Relaxed structures: amorphous SiO2/HfO2 with an oxide layer of 75% Nd and 25% Ac

Each slab has the added oxide between SiO2 below and HfO2 above. Learned potentials melted, quenched and relaxed it. DFT then relaxed only its middle, for up to 12 steps.

A slab (Ac2Hf24Nd6O108Si24), relaxed in r2SCAN:
164
Lattice="10.5 0 0 0 10.5 0 0 0 30" pbc="T T F"
O 5.676 0.878 5.324
O 5.989 3.707 5.456
O 4.788 8.552 5.54
O 7.83 5.786 5.732
O 5.156 6.067 6.087
Si 5.198 10.013 6.143
Si 5.959 2.256 6.206
Si 6.423 5.077 6.232
O -0.001 6.681 6.179
O 2.629 6.923 6.219
Si 4.192 7.309 6.446
O 2.158 2.069 6.601
O 1.403 4.589 6.596
Si 8.938 6.659 6.587
O 8.448 8.192 6.58
O 8.978 0.225 6.814
O 7.445 2.252 6.83
O 3.774 10.405 6.812
Si 1.363 6.176 6.919
O 10.113 2.678 7.122
O 6.44 9.789 7.164
O 4.737 2.256 7.306
Si 1.163 3.161 7.282
Si 3.377 1.341 7.396
Si 8.837 1.728 7.427
Si 8.029 9.513 7.372
O 6.666 4.734 7.826
O 4.245 7.67 8.044
O 8.926 6.031 8.097
O 1.363 6.406 8.547
O 6.693 7.176 8.667
O 1.645 3.34 8.838
Si 7.486 5.762 8.781
O 2.813 1.052 8.894
O 8.643 1.626 9.034
O 8.263 9.516 8.983
Si 5.213 7.354 9.284
O 4.686 5.803 9.705
Si 2.454 2.361 9.847
Si 8.534 0.289 9.988
Si 0.901 5.988 10.043
O 3.801 3.281 10.346
O 10.194 4.924 10.291
O 7.627 5.143 10.274
O 5.238 8.405 10.447
Si 3.74 4.945 10.684
O 2.187 5.269 10.692
O 9.899 0.223 10.815
O 0.645 7.404 10.772
O 7.271 0.467 10.969
O 1.539 1.883 11.054
Nd 6.24 2.536 11.347
Si 8.896 4.667 11.254
O 1.71 9.825 11.422
Si 0.724 0.596 11.682
O 8.437 3.238 11.843
Si 1.513 8.275 11.834
O 3.009 7.66 11.986
O 4.261 5.238 12.187
Nd 5.674 9.569 12.282
O 5.135 1.173 12.492
O 9.147 5.645 12.537
Si 3.704 6.577 13.02
O 0.393 0.93 13.193
O 0.707 8.261 13.214
O 5.007 7.446 13.553
O 6.959 5.362 14.036
Si 8.572 5.497 14.044
O 2.662 6.143 14.123
O 6.799 9.111 14.287
Ac 9.413 1.922 14.747
O 8.641 6.982 14.761
O 9.391 4.467 14.994
Hf 6.428 7.086 14.956
Hf 10.412 8.14 14.979
O 9.193 9.726 15.157
O 6.054 2.95 15.507
Si 7.631 9.62 15.596
O 7.407 0.705 15.922
O 4.843 0.633 16.133
Nd 2.697 0.162 16.154
O 5.29 6.101 16.185
O 1.134 9.036 16.183
O 0.288 6.656 16.329
O 0.745 1.509 16.369
Si 6.075 1.58 16.378
Ac 2.777 6.179 16.446
O 7.258 8.489 16.701
O 3.685 8.496 16.897
Hf 5.648 4.291 16.97
Hf 9.627 5.234 17.121
O 7.663 4.825 17.195
O 0.822 3.946 17.326
O 3.726 4.13 17.416
O 9.153 2.572 17.462
Si 0.265 2.418 17.633
O 6.3 2.236 17.883
O 2.904 0.146 18.383
O 9.171 6.981 18.435
Nd 0.542 8.423 18.397
Hf 4.232 8.962 18.678
O 9.161 9.782 18.746
O 6.006 9.967 18.737
O 1.934 6.159 18.772
Hf 7.828 3.542 18.965
Hf 7.487 8.579 18.985
O 0.759 1.904 19.112
O 5.95 4.428 19.064
O 9.527 4.56 19.081
O 5.483 7.396 19.11
Nd 2.391 3.871 19.322
O 2.552 8.479 19.751
Nd 5.728 1.205 20.23
O 8.022 1.998 20.169
Hf 2.44 0.521 20.319
O 3.562 2.16 20.283
Hf 9.273 0.479 20.379
Hf 5.902 5.915 20.406
Hf 9.373 6.079 20.421
O 7.602 7.219 20.483
O 0.245 7.532 20.612
Hf 2.075 6.745 20.659
O 3.937 5.354 20.797
O 7.645 4.715 20.884
O 7.671 9.913 20.859
O 4.149 10.067 20.863
O 0.607 10.27 20.887
O 0.765 4.981 20.951
O 2.353 0.779 22.558
O 5.852 0.782 22.559
O 9.345 0.783 22.559
O 2.354 6.029 22.557
O 5.851 6.032 22.557
O 9.345 6.032 22.558
O 2.357 3.503 22.749
O 5.857 3.505 22.755
O 9.357 3.507 22.755
O 2.358 8.753 22.751
O 5.858 8.756 22.755
O 9.356 8.757 22.755
Hf 0.607 4.619 23.041
Hf 4.107 4.62 23.042
Hf 7.606 4.622 23.044
Hf 0.608 9.869 23.042
Hf 4.108 9.87 23.043
Hf 7.606 9.873 23.046
Hf 2.357 2.034 24.142
Hf 5.857 2.035 24.145
Hf 9.356 2.037 24.144
Hf 2.357 7.283 24.14
Hf 5.857 7.283 24.143
Hf 9.356 7.286 24.143
O 0.604 0.74 24.512
O 4.107 0.74 24.514
O 7.602 0.743 24.519
O 0.604 5.99 24.51
O 4.107 5.989 24.513
O 7.602 5.992 24.517
O 0.61 3.181 24.568
O 4.105 3.182 24.569
O 7.608 3.185 24.57
O 0.609 8.431 24.567
O 4.106 8.431 24.569
O 7.608 8.434 24.571

A slab (Ac2Hf24Nd6O108Si24), relaxed in r2SCAN:
164
Lattice="10.5 0 0 0 10.5 0 0 0 29" pbc="T T F"
O 8.543 4.627 5.039
O 1.223 1.496 5.071
O 0.797 4.043 5.063
O 10.306 6.548 5.061
O 5.775 4.204 5.3
O 3.434 2.932 5.355
O 0.224 9.252 5.399
Si 10.056 5 5.544
Si 1.808 2.898 5.679
Si 1.114 0.074 5.852
Si 7.151 4.893 5.863
O 6.842 6.506 5.895
O 2.092 7.518 5.891
Si 0.482 7.724 5.943
O 2.669 10.062 5.905
O 4.549 8.046 6.201
Si 4.738 3.371 6.257
Si 3.081 8.616 6.539
Si 5.918 7.465 6.832
O 5.706 2.26 7.028
O 0.391 0.531 7.22
O 10.038 4.964 7.175
O 1.788 3.089 7.317
O 7.397 4.171 7.31
O 6.677 8.809 7.314
O 8.363 1.619 7.405
O 4.088 4.281 7.454
O 0.072 7.45 7.519
Si 7.131 2.637 7.795
Si 9.507 0.617 8.027
O 5.611 6.534 8.125
O 2.691 8.867 8.104
O 8.942 9.605 8.132
Si 2.647 4.184 8.189
O 1.87 5.605 8.179
Si 0.286 5.98 8.2
Si 7.537 9.067 8.66
O 6.902 2.652 9.376
O 7.369 7.712 9.542
O 9.921 0.966 9.573
Si 3.145 8.796 9.617
O 2.75 3.641 9.702
Si 5.829 7.099 9.66
O 7 10.215 9.686
O 0.01 6.261 9.801
O 4.7 8.377 9.81
O 2.903 10.287 10.173
O 10.372 8.924 10.421
O 2.225 7.745 10.468
Si 0.607 7.52 10.782
Si 6.436 2.773 10.909
Si 10.097 10.473 10.863
O 5.564 6.31 10.984
O 4.993 3.463 11.076
Si 3.389 3.368 11.169
Si 7.123 10.395 11.306
Si 2.496 0.375 11.626
O 6.375 1.31 11.604
O 7.591 3.643 11.65
O 8.72 0.038 11.721
O 0.866 0.457 11.749
O 3.059 1.879 11.737
O 2.686 4.333 12.239
O 0.453 7.015 12.272
O 6.507 9.284 12.267
Nd 0.339 4.776 12.447
Nd 4.672 7.889 12.505
O 3.2 9.972 12.748
Si 8.01 3.697 13.214
O 9.451 2.999 13.395
O 8.245 5.298 13.459
O 3.826 6.551 14.121
O 6.892 3.023 14.151
O 9.026 7.68 14.344
O 0.943 4.885 14.49
Si 8.14 6.359 14.737
O 4.996 8.969 14.656
Nd 3.7 0.339 14.848
Ac 3.236 4.288 14.782
Ac 7.418 9.472 14.766
O 6.683 6.899 15.068
O 2.07 1.918 15.222
Nd 0.596 7.151 15.441
O 2.32 8.882 15.493
Nd 10.291 2.364 15.61
O 5.902 1.292 15.733
Si 6.643 2.791 15.772
Hf 3.926 7.656 15.804
O 9.104 0.314 15.857
O 9.072 5.682 15.906
O 5.587 3.99 16.138
O 2.523 6.092 16.361
O 7.988 3.165 16.64
O 4.175 9.229 17.297
O 0.378 3.847 17.527
O 0.119 8.954 17.518
O 7.308 9.042 17.505
O 4.51 6.786 17.614
O 0.178 1.22 17.714
O 3.995 1.289 17.74
Nd 2.058 10.321 17.658
O 0.288 6.394 17.789
O 3.687 4.119 17.865
Hf 5.548 5.08 17.898
Hf 9.141 5.132 17.873
O 7.33 6.069 17.9
Hf 9.07 10.32 17.866
O 7.363 1.024 17.971
Hf 1.947 5.085 18.121
Hf 5.635 10.471 18.079
O 5.797 3.577 19.192
Hf 7.341 7.694 19.217
Hf 0.33 2.448 19.297
Hf 3.785 2.526 19.274
O 9.005 3.627 19.273
Hf 0.279 7.809 19.265
Hf 3.974 7.777 19.33
O 2.177 8.758 19.269
Hf 7.431 2.385 19.373
O 5.639 8.94 19.512
O 9.019 8.869 19.471
O 1.981 3.613 19.568
O 2.086 1.137 19.699
O 2.216 6.324 19.685
O 9.136 6.346 19.681
O 5.551 1.122 19.788
O 9.16 1.077 19.765
O 5.562 6.33 19.785
O 0.351 2.243 21.4
O 3.857 2.24 21.395
O 7.362 2.24 21.395
O 0.36 7.495 21.409
O 3.866 7.494 21.4
O 7.361 7.493 21.404
O 0.358 4.969 21.598
O 3.861 4.966 21.586
O 7.36 4.965 21.595
O 0.356 10.215 21.601
O 3.857 10.214 21.594
O 7.36 10.212 21.596
Hf 2.107 0.832 21.883
Hf 5.609 0.828 21.878
Hf 9.107 0.832 21.884
Hf 2.111 6.085 21.884
Hf 5.611 6.083 21.883
Hf 9.108 6.085 21.89
Hf 0.357 3.497 22.985
Hf 3.859 3.497 22.977
Hf 7.358 3.492 22.981
Hf 0.358 8.748 22.994
Hf 3.86 8.745 22.987
Hf 7.358 8.745 22.991
O 5.609 2.2 23.347
O 2.107 2.204 23.351
O 9.104 2.201 23.358
O 2.112 4.645 23.407
O 5.606 4.642 23.407
O 9.106 4.644 23.415
O 2.117 7.453 23.359
O 5.61 7.45 23.36
O 9.108 7.452 23.366
O 2.108 9.896 23.415
O 5.608 9.894 23.41
O 9.106 9.896 23.419

A slab (Ac2Hf24Nd6O108Si24), relaxed in r2SCAN:
164
Lattice="10.5 0 0 0 10.5 0 0 0 30" pbc="T T F"
O 4.267 8.167 5.404
O 4.216 2.88 5.532
O 5.078 5.465 5.457
O 3.462 0.288 5.646
O 9.48 2.924 5.844
O 1.594 2.156 5.926
O 6.843 3.628 5.896
O 1.657 8.867 6.043
Si 5.203 6.975 6.083
Si 3.172 1.799 6.203
Si 5.261 3.991 6.157
O 6.788 7.422 6.185
Si 3.259 9.254 6.154
O 10.28 0.239 6.279
O 8.656 5.58 6.366
O 9.494 8.159 6.415
Si 0.085 1.847 6.475
Si 8.335 3.964 6.471
Si 8.275 7.118 6.847
Si 0.212 9.227 6.766
O 4.516 6.729 7.523
O 3.715 9.208 7.724
O 3.427 1.845 7.814
O 4.916 3.97 7.769
O 0.013 2.103 8.077
O 8.313 3.641 8.051
O 0.502 9.185 8.385
O 8.092 7.309 8.467
Si 3.869 7.798 8.522
Si 4.4 2.756 8.742
Si 9.313 2.744 8.945
O 2.362 7.375 8.95
O 5.733 1.923 9.138
O 8.345 1.488 9.414
Si 0.963 8.015 9.433
O 10.38 6.795 9.513
O 4.813 7.746 9.813
Si 8.813 7.079 9.893
O 3.664 3.366 10.027
Si 6.891 1.471 10.147
O 9.997 3.514 10.216
O 6.229 10.499 10.605
O 8.002 5.961 10.75
O 8.879 8.405 10.849
O 1.005 8.707 10.934
O 1.627 2.459 11.436
Si 4.673 7.644 11.401
O 7.022 2.28 11.507
Si 3.212 2.743 11.454
O 4.012 1.339 11.631
Si 0.397 3.546 11.591
Si 5.063 0.106 11.724
Si 10.079 9.086 11.729
O 1.212 5.008 11.806
O 4.19 9.187 11.795
O 3.428 6.683 11.901
O 9.832 0.113 11.997
O 6.091 7.262 12.028
Si 7.298 6.168 12.216
O 3.462 3.96 12.559
Si 2.605 5.38 12.594
O 10.021 3.215 12.891
O 6.598 4.858 12.851
O 5.836 0.161 13.145
Ac 8.273 1.391 13.198
O 8.453 6.614 13.234
O 10.331 8.358 13.204
Nd 2.458 8.617 13.667
O 2.416 5.904 14.114
Si 9.288 7.56 14.29
O 3.531 0.22 14.404
Si 6.584 4.431 14.436
O 4.835 8.525 14.455
Si 5.048 10.148 14.531
O 7.798 3.363 14.728
O 5.372 3.424 14.837
O 8.251 8.47 15.104
O 10.248 6.635 15.192
Ac 10.077 4.081 15.402
O 6.618 5.715 15.409
O 6.168 0.134 15.596
O 1.541 9.05 15.589
O 1.565 2.74 15.673
Nd 3.403 4.058 15.707
Nd 6.223 7.828 16.171
Nd 2.375 0.623 16.418
Nd 6.484 2.119 16.589
Nd 1.575 7.123 16.773
O 8.933 2.392 16.917
O 3.693 5.99 16.917
O 4.135 2.262 16.994
O 4.08 9.429 16.984
O 0.184 5.26 17.552
O 5.5 7.593 18.537
O 0.167 0.486 18.601
O 5.564 4.039 18.573
O 0.241 7.808 18.64
O 8.102 0.484 18.736
O 5.462 0.735 18.707
O 8.202 7.662 18.653
O 2.873 0.657 18.783
Hf 9.322 2.168 18.809
O 2.946 4.134 18.785
O 2.898 7.626 18.82
O 8.435 4.178 18.878
Hf 4.222 5.878 18.888
Hf 9.479 5.977 18.95
Hf 4.241 9.398 18.893
Hf 4.226 2.411 19.054
Hf 9.458 9.382 19.152
O 0.489 2.607 19.951
Hf 1.529 0.666 20.246
Hf 6.878 4.141 20.231
Hf 6.81 7.597 20.223
Hf 6.76 0.634 20.295
Hf 1.69 4.185 20.322
O 0.449 5.824 20.321
Hf 1.583 7.697 20.315
O 5.709 5.857 20.384
O 5.713 9.341 20.416
O 5.686 2.434 20.548
O 0.382 9.421 20.596
O 8.218 2.294 20.65
O 2.91 2.377 20.749
O 2.986 5.912 20.71
O 8.219 5.961 20.723
O 8.22 9.344 20.743
O 2.904 9.417 20.687
O 1.802 0.642 22.386
O 7.051 0.639 22.386
O 1.802 4.139 22.388
O 7.049 4.141 22.388
O 1.801 7.641 22.385
O 7.052 7.636 22.385
O 4.329 0.641 22.587
O 9.582 0.637 22.586
O 4.329 4.143 22.586
O 9.579 4.135 22.587
O 4.33 7.641 22.584
O 9.58 7.638 22.584
Hf 3.219 2.392 22.87
Hf 8.468 2.386 22.872
Hf 3.218 5.892 22.871
Hf 8.469 5.887 22.87
Hf 3.219 9.39 22.871
Hf 8.47 9.389 22.87
Hf 0.557 0.636 23.974
Hf 5.804 0.639 23.973
Hf 0.555 4.135 23.973
Hf 5.804 4.141 23.974
Hf 0.554 7.637 23.972
Hf 5.807 7.639 23.972
O 1.853 2.388 24.344
O 7.099 2.388 24.343
O 1.853 5.89 24.344
O 7.103 5.892 24.345
O 1.853 9.388 24.344
O 7.102 9.392 24.342
O 4.659 2.393 24.399
O 9.911 2.386 24.398
O 4.662 5.893 24.398
O 9.912 5.887 24.395
O 4.661 9.389 24.398
O 9.911 9.387 24.397

A slab (Ac2Hf24Nd6O108Si24), relaxed in r2SCAN:
164
Lattice="10.5 0 0 0 10.5 0 0 0 29" pbc="T T F"
O 6.141 0.869 5.008
O 4.824 8.987 5.129
O 6.362 3.542 5.235
O 5.346 5.989 5.186
O 8.602 1.873 5.295
O 3.577 0.885 5.628
Si 7.016 2.098 5.635
Si 4.957 0.007 5.736
O 0.947 1.643 5.769
O 10.083 3.88 5.758
O 9.335 6.486 5.819
Si 5.143 7.518 5.796
O 1.465 5.712 5.862
Si 9.977 2.309 6.104
Si 5.979 4.816 6.165
Si 10.425 5.354 6.314
O 6.708 7.78 6.276
Si 2.174 0.802 6.449
O 1.809 9.721 6.421
Si 7.979 6.825 6.694
O 3.753 7.246 6.659
O 7.331 5.355 6.884
Si 2.366 6.455 7.013
O 6.782 2.084 7.248
O 5.356 10.391 7.334
O 5.014 4.557 7.445
O 1.222 7.476 7.559
O 9.706 1.882 7.65
Si 1.21 9.049 7.768
O 10.347 5.186 7.93
O 2.41 1.189 8.045
O 8.545 7.534 8.014
O 10.334 9.829 8.044
Si 6.513 0.741 8.105
O 2.702 5.34 8.14
O 7.905 10.429 8.123
Si 9.359 0.531 8.485
Si 4.13 4.897 8.761
O 2.209 9.348 9.036
Si 2.387 0.393 9.48
O 6.067 1.409 9.511
O 4.073 3.389 9.453
Ac 9.137 4.229 9.609
Si 8.402 7.696 9.618
O 4.787 5.897 9.82
O 7.336 6.484 9.795
O 9.325 1.007 10.005
O 3.751 0.789 10.234
Si 4.749 2.108 10.2
O 9.842 7.041 10.156
O 7.998 8.958 10.443
O 1.282 0.739 10.585
Si 6.155 5.911 10.721
O 6.826 4.473 11.009
Si 10.366 1.184 11.279
O 10.379 2.804 11.317
O 0.155 5.067 11.51
Si 0.078 6.697 11.542
O 4.944 2.386 11.743
O 1.537 7.321 11.78
O 5.846 6.938 11.957
O 9.935 0.478 12.627
Nd 7.237 9.583 12.606
Si 0.215 3.825 12.762
O 9.627 7.049 12.81
O 2.398 9.54 12.936
Nd 3.623 0.923 13.035
O 7.362 1.26 13.038
Nd 6.719 3.378 12.974
O 1.647 3.098 13.174
Si 2.189 7.999 13.154
Si 5.119 6.637 13.429
O 9.28 3.48 13.473
O 4.959 5.033 13.483
O 3.523 7.083 13.513
O 5.209 9.987 13.699
O 0.623 5.182 14.004
Si 10.402 6.629 14.211
O 1.145 7.681 14.403
Nd 2.984 4.446 14.547
O 4.216 2.507 14.594
O 6.042 7.264 14.561
Nd 8.939 1.351 14.673
O 8.143 9.499 14.69
O 7.014 3.526 15.289
O 9.339 6.813 15.379
Nd 5.658 9.307 15.909
Hf 5.49 2.611 16.172
O 6.888 0.95 16.292
Hf 9.118 8.733 16.287
O 10.355 10.402 16.285
O 4.503 4.536 16.459
Ac 7.358 5.674 16.561
O 4.425 0.999 17.073
O 7.373 8.157 17.052
O 4.768 7.578 17.335
O 2.02 4.506 17.684
O 9.351 4.736 17.814
O 9.89 7.502 17.802
O 9.155 2.013 17.879
O 2.156 7.051 17.938
O 2.064 1.6 17.969
Hf 3.852 5.805 17.959
O 6.231 2.886 18.071
Hf 0.155 0.682 18.162
Hf 7.263 0.932 18.289
Hf 0.489 5.777 18.288
Si 3.514 0.864 18.385
O 8.806 10.011 18.416
O 5.859 5.733 18.621
O 3.282 9.823 18.735
O 6.086 9.896 18.729
Hf 5.831 7.961 19.097
Hf 2.16 3.248 19.408
O 0.631 9.618 19.362
Hf 9.218 3.393 19.476
Hf 2.252 8.34 19.48
Hf 9.38 8.398 19.513
O 3.845 4.442 19.552
O 3.858 1.77 19.723
Hf 5.93 3.966 19.703
O 0.53 4.451 19.808
O 0.432 1.926 19.902
O 4.015 7.255 19.901
O 7.626 7.454 19.892
O 7.609 1.904 20.018
O 7.73 4.567 20.022
O 0.516 7.095 19.988
O 2.289 3.069 21.599
O 5.782 3.071 21.597
O 9.29 3.068 21.596
O 2.288 8.318 21.594
O 5.782 8.321 21.593
O 9.29 8.319 21.591
O 2.292 0.542 21.788
O 5.79 0.546 21.788
O 9.292 0.544 21.789
O 2.293 5.791 21.789
O 5.79 5.794 21.788
O 9.292 5.792 21.783
Hf 0.543 1.66 22.081
Hf 4.04 1.663 22.081
Hf 7.542 1.661 22.08
Hf 0.543 6.91 22.076
Hf 4.04 6.912 22.08
Hf 7.543 6.91 22.075
Hf 2.292 4.325 23.183
Hf 5.79 4.328 23.18
Hf 9.293 4.327 23.176
Hf 2.291 9.574 23.178
Hf 5.79 9.577 23.178
Hf 9.292 9.573 23.176
O 7.54 3.036 23.548
O 0.54 8.282 23.546
O 4.038 8.285 23.549
O 7.541 8.284 23.543
O 0.542 0.223 23.608
O 4.042 0.227 23.607
O 7.541 0.225 23.606
O 0.542 3.033 23.551
O 4.04 3.035 23.553
O 0.54 5.476 23.605
O 4.043 5.478 23.61
O 7.544 5.476 23.603

A slab (Ac2Hf24Nd6O108Si24), relaxed in r2SCAN:
164
Lattice="10.5 0 0 0 10.5 0 0 0 29" pbc="T T F"
O 1.266 4.502 5.006
O 0.423 7.21 5.115
O 9.204 5.132 5.183
O 2.024 1.841 5.332
O 6.231 4.824 5.371
O 7.524 7.031 5.44
O 1.295 9.807 5.4
O 6.347 9.361 5.521
Si 0.225 5.643 5.571
O 9.134 9.117 5.555
O 3.734 3.728 5.715
Si 2.143 3.384 5.835
Si 7.704 5.474 5.778
Si 0.193 8.676 5.84
O 3.873 10.435 5.923
Si 7.675 8.526 6.002
Si 2.305 0.413 6.065
Si 4.957 4.532 6.4
Si 5.14 9.681 6.597
O 4.251 5.845 7.038
O 0.579 5.734 7.165
O 7.866 5.01 7.326
O 4.654 8.32 7.336
O 1.551 3.405 7.377
O 0.396 8.59 7.431
O 2.048 0.667 7.649
O 5.615 3.677 7.617
O 7.579 8.41 7.627
O 5.914 10.472 7.798
O 7.849 2.363 8.066
Si 7.139 3.821 8.146
Si 4.088 7.032 8.126
Si 1.022 4.642 8.289
O 2.556 7.418 8.476
Si 7.001 9.549 8.621
Si 1.189 8.236 8.78
O 8.117 0.079 9.114
Si 2.12 0.534 9.257
O 10.246 4.618 9.287
O 2.291 4.83 9.315
O 4.994 6.663 9.379
Si 7.638 1.566 9.522
O 1.604 9.543 9.612
O 3.646 0.836 9.673
O 7.15 4.441 9.691
O 0.174 7.29 9.695
O 6.054 1.838 9.752
O 6.534 8.795 9.954
O 1.198 1.516 10.183
Si 10.376 5.839 10.376
Si 4.625 1.857 10.485
Si 5.543 7.649 10.541
O 3.949 3.358 10.68
O 8.369 1.885 10.92
Si 2.559 4.531 10.909
Si 7.372 5.216 11.075
O 8.937 5.826 11.172
O 6.619 6.665 11.327
O 4.399 8.383 11.309
O 1.043 5.474 11.411
Si 1.268 1.813 11.792
O 3.512 5.575 11.786
O 9.357 10.025 11.799
O 1.872 3.358 11.921
O 4.849 1.284 11.977
Si 8.957 1.025 12.229
O 7.013 4.319 12.353
O 10.325 1.97 12.507
Nd 8.645 8.051 12.499
O 2.218 0.924 12.709
O 2.199 8.092 12.732
Si 3.186 6.805 12.861
Nd 3.915 9.867 13.042
Nd 4.048 3.037 13.259
O 4.596 7.302 13.533
O 8.085 0.995 13.566
O 10.175 6.913 13.712
Nd 0.274 4.576 13.759
Si 7.269 4.202 14.016
O 2.368 5.996 14.042
O 7.306 8.481 14.241
O 8.769 3.799 14.303
O 6.099 3.165 14.488
Hf 1.081 8.076 14.59
O 2.305 3.439 14.731
O 6.904 5.635 14.672
O 4.108 1.258 14.842
O 10.452 9.654 14.922
O 2.735 9.346 15.002
Hf 5.84 7.259 15.051
Nd 8.182 10.267 15.461
Ac 1.652 1.07 15.799
Hf 2.662 5.19 15.933
Hf 5.259 2.159 16.125
O 0.646 4.771 16.124
O 4.194 6.614 16.093
O 5.348 8.918 16.147
O 1.742 7.287 16.341
O 4.415 4.103 16.39
O 6.697 0.996 16.727
Hf 3.484 8.459 16.697
O 2.543 10.098 17.563
O 9.412 10.402 17.615
O 0.659 2.333 17.767
O 9.172 5.684 17.8
O 4.201 2.077 17.867
Hf 0.249 4.348 18.031
O 2.482 4.976 18.052
O 5.94 5.743 18.102
Hf 4.542 4.06 18.376
O 6.341 3.203 18.576
Hf 7.711 4.725 18.678
O 3.797 7.931 18.842
Nd 6.04 0.54 18.943
O 9.105 3.268 18.86
O 6.775 8.6 18.867
Hf 9.717 1.282 18.952
O 1.222 8.072 19.412
Ac 9.225 8.261 19.352
Hf 2.336 6.419 19.533
Hf 5.736 7.128 19.537
Hf 2.393 9.769 19.493
O 8.055 0.472 19.95
O 0.658 5.422 19.862
O 0.681 0.285 19.955
O 4.185 5.566 20.003
O 4.09 0.116 20.051
O 7.576 6.141 20.06
O 2.423 4.104 21.648
O 9.423 4.099 21.648
O 2.418 9.35 21.647
O 5.927 4.095 21.651
O 5.925 9.346 21.653
O 9.415 9.349 21.651
O 2.424 1.374 21.849
O 2.421 6.626 21.833
O 5.92 6.62 21.841
O 9.419 6.623 21.837
O 5.924 1.37 21.856
O 9.421 1.374 21.851
Hf 0.67 0.26 22.137
Hf 4.171 0.26 22.143
Hf 7.672 0.257 22.144
Hf 0.67 5.509 22.125
Hf 4.169 5.507 22.131
Hf 7.671 5.504 22.131
Hf 2.424 2.845 23.233
Hf 5.925 2.842 23.238
Hf 9.425 2.845 23.235
Hf 2.42 8.09 23.227
Hf 5.922 8.087 23.231
Hf 9.42 8.088 23.23
O 0.672 4.134 23.599
O 4.171 4.133 23.603
O 7.675 4.132 23.606
O 0.666 9.379 23.602
O 4.166 9.378 23.605
O 7.669 9.376 23.611
O 0.675 1.694 23.664
O 4.173 1.693 23.67
O 7.675 1.691 23.672
O 0.671 6.938 23.653
O 4.168 6.938 23.657
O 7.67 6.936 23.658

A slab (Ac2Hf24Nd6O108Si24), relaxed in r2SCAN:
164
Lattice="10.5 0 0 0 10.5 0 0 0 30" pbc="T T F"
O 4.432 2.27 5.426
O 1.666 3.479 5.543
O 6.175 0.134 5.712
O 7.003 2.709 5.844
O 9.395 3.806 5.77
O 8.606 9.774 6.095
Si 5.783 1.675 6.153
Si 3.135 2.977 6.159
O 7.207 5.324 6.386
O 6.801 7.912 6.368
O 0.163 8.031 6.418
Si 0.353 3.848 6.495
Si 7.929 3.869 6.497
Si 7.053 9.508 6.538
O 0.58 0.2 6.652
O 3.737 4.37 6.724
Si 10.016 9.482 6.835
O 2.503 6.864 6.871
O 0.433 5.36 7.111
O 2.725 1.775 7.165
Si 6.63 6.561 7.273
Si 0.928 6.899 7.324
Si 3.577 5.791 7.47
O 0.365 2.667 7.641
O 5.041 6.431 7.562
Si 1.262 1.297 7.654
O 5.627 1.62 7.788
O 8.175 3.65 8.083
O 6.676 9.743 8.111
O 9.646 9.429 8.403
O 7.392 6.573 8.718
Si 6.426 0.661 8.845
O 2.892 5.455 8.902
O 0.65 7.372 8.879
O 1.536 0.612 9.083
O 7.923 1.244 9.108
Si 8.033 2.837 9.487
Si 10.165 8.454 9.59
Si 8.097 6.435 10.172
O 5.827 0.406 10.31
O 6.758 3.491 10.332
O 9.262 5.322 10.325
Si 3.439 6.024 10.319
O 3.875 7.593 10.339
O 8.906 7.833 10.39
O 9.249 2.818 10.54
Si 1.586 0.013 10.552
O 4.627 4.989 10.662
O 0.588 9.251 10.663
O 3.139 10.139 10.898
O 6.926 6.033 11.236
Si 6.067 4.628 11.319
Si 9.564 4.136 11.441
O 2.251 5.953 11.368
Si 3.772 8.719 11.527
O 1.209 1.17 11.624
O 0.646 3.996 11.761
Si 6.226 10.36 11.823
O 5.291 9.047 11.991
O 7.771 9.927 12.147
Si 1.618 5.037 12.517
Nd 3.67 1.95 12.637
O 8.638 4.42 12.728
O 5.784 1.066 12.779
O 5.664 4.039 12.785
O 2.851 8.383 12.765
Si 0.461 1.094 13.119
O 2.83 4.2 13.231
O 10.262 10.098 13.19
O 9.825 2.099 13.447
O 0.741 5.978 13.462
Si 8.682 9.58 13.48
O 9.067 8.05 13.802
O 1.843 1.107 14.009
Nd 1.054 8.255 14.056
Ac 7.583 2.498 14.26
Hf 4.404 4.408 14.63
Nd 9.164 5.799 14.588
O 4.309 2.454 14.705
O 8.011 10.362 14.727
O 3.655 6.598 14.937
O 4.283 9.574 15.14
O 6.253 4.9 15.378
Si 4.327 8.006 15.535
O 9.184 3.839 15.667
O 0.638 6.619 15.938
Nd 2.708 0.544 16.048
O 5.856 7.728 15.954
O 1.055 9.56 16.041
O 3.378 4.328 16.396
O 6.81 1.831 16.607
Nd 6.643 10.008 16.591
Hf 2.318 6.108 16.709
O 8.294 6.901 16.677
O 3.3 8.021 16.843
Hf 6.592 6.012 16.964
Nd 10.123 3.36 17.578
Ac 10.108 8.322 17.687
O 1.713 1.795 18.007
O 1.575 4.619 17.997
O 4.582 1.573 18.112
O 7.738 4.63 18.078
O 5.041 6.566 18.292
O 8.152 9.799 18.263
Hf 6.684 2.707 18.361
Hf 3.253 3.289 18.366
O 5.145 4.053 18.352
O 1.802 7.08 18.489
O 8.62 2.042 18.572
O 5.283 9.413 18.655
Hf 3.729 8.109 18.847
O 0.003 9.962 19.425
O 2.939 9.82 19.626
O 10.133 4.472 19.669
Hf 4.746 0.477 19.777
Hf 8.728 0.503 19.766
Hf 1.45 0.751 19.846
Hf 1.274 5.644 19.883
O 6.643 1.303 20.048
O 3.172 4.504 19.955
Hf 8.299 5.308 20.024
Hf 5.119 5.38 19.983
O 3.229 1.85 20.317
O 6.816 6.72 20.311
O 10.198 6.92 20.314
O 10.32 1.763 20.439
O 6.762 4.085 20.371
O 3.491 6.979 20.442
O 1.515 0.508 22.006
O 5.016 0.512 22.005
O 8.523 0.507 22.006
O 1.514 5.758 22.006
O 5.013 5.76 22.005
O 8.522 5.759 22.006
O 1.514 3.036 22.202
O 5.011 3.039 22.198
O 8.512 3.036 22.203
O 1.511 8.286 22.205
O 5.011 8.287 22.202
O 8.508 8.285 22.204
Hf 3.262 1.924 22.489
Hf 6.761 1.926 22.49
Hf 10.263 1.923 22.489
Hf 3.26 7.175 22.491
Hf 6.759 7.175 22.492
Hf 10.26 7.173 22.492
Hf 1.514 4.509 23.591
Hf 5.012 4.51 23.589
Hf 8.515 4.51 23.59
Hf 1.512 9.76 23.591
Hf 5.012 9.761 23.59
Hf 8.512 9.759 23.591
O 3.261 0.555 23.962
O 6.764 0.555 23.96
O 10.264 0.553 23.963
O 3.264 3.364 24.015
O 6.76 3.365 24.015
O 10.264 3.363 24.013
O 3.262 5.806 23.963
O 6.763 5.804 23.961
O 10.264 5.804 23.966
O 3.262 8.615 24.016
O 6.758 8.613 24.018
O 10.259 8.613 24.016
